Relaxed point defects in ZnBeTe2 (P-4m2)

Each is one defect in a periodic cell, named by the atoms that it adds and removes. Nearby atoms may have rearranged, and its site needn't be the most stable one. Unless it was free, the lattice is the bulk crystal's, which may come from another functional.

One Te vacancy (Be16Te31Zn16), relaxed in r2SCAN:
63
Lattice="0 0 -11.8494 -8.3028 8.3028 -5.9247 16.6056 0 11.8494" pbc="T T T"
Zn -4.15 4.191 -11.882
Zn 0 8.166 -11.771
Zn -4.117 8.295 -11.815
Zn 0 0.822 -11.638
Zn 0 3.329 -11.638
Te 0 5.952 -10.302
Te -4.169 6.225 -10.22
Be -2.042 6.203 -8.929
Be 2.042 6.203 -8.929
Be -6.248 6.273 -8.836
Be 2.552 2.076 -8.612
Te 2.08 0.011 -7.51
Te -2.08 4.14 -7.51
Te 2.08 4.14 -7.51
Te -2.057 8.279 -7.544
Te 2.057 8.279 -7.544
Zn -4.153 8.264 -5.957
Zn 4.153 8.264 -5.957
Zn 0 0.053 -5.881
Zn 0 4.098 -5.881
Zn 4.186 4.159 -5.89
Zn 0 8.283 -5.918
Zn 8.303 4.288 -5.846
Te 8.303 6.502 -4.377
Te 0 2.076 -4.258
Te 4.17 2.076 -4.312
Te 8.303 2.076 -4.342
Te -4.134 6.229 -4.295
Te 0 6.205 -4.313
Te 4.134 6.229 -4.295
Be 6.252 2.076 -2.962
Be 10.353 2.076 -2.962
Be 6.261 6.251 -3.004
Be 10.344 6.251 -3.004
Be 2.127 2.076 -2.914
Be -2.055 6.181 -2.911
Be 2.055 6.181 -2.911
Te 6.246 4.175 -1.62
Te 10.359 4.175 -1.62
Te -2.052 8.281 -1.575
Te 2.052 8.281 -1.575
Te 2.023 0.042 -1.531
Te -2.023 4.11 -1.531
Te 2.023 4.11 -1.531
Zn 4.15 4.191 -0.032
Zn 8.303 4.171 0.007
Zn 4.117 8.295 0.035
Te 4.253 2.076 1.576
Te 8.303 2.076 1.602
Te 12.353 2.076 1.576
Te 4.169 6.225 1.63
Te 8.303 6.249 1.611
Be 6.287 2.076 3.006
Be 10.319 2.076 3.006
Be 6.248 6.273 3.013
Be 14.054 2.076 3.237
Te 14.526 0.011 4.34
Te 6.251 4.173 4.35
Te 10.354 4.173 4.35
Zn 12.419 4.159 5.959
Te 12.436 2.076 7.538
Be 14.478 2.076 8.936
Te 14.583 0.042 10.318
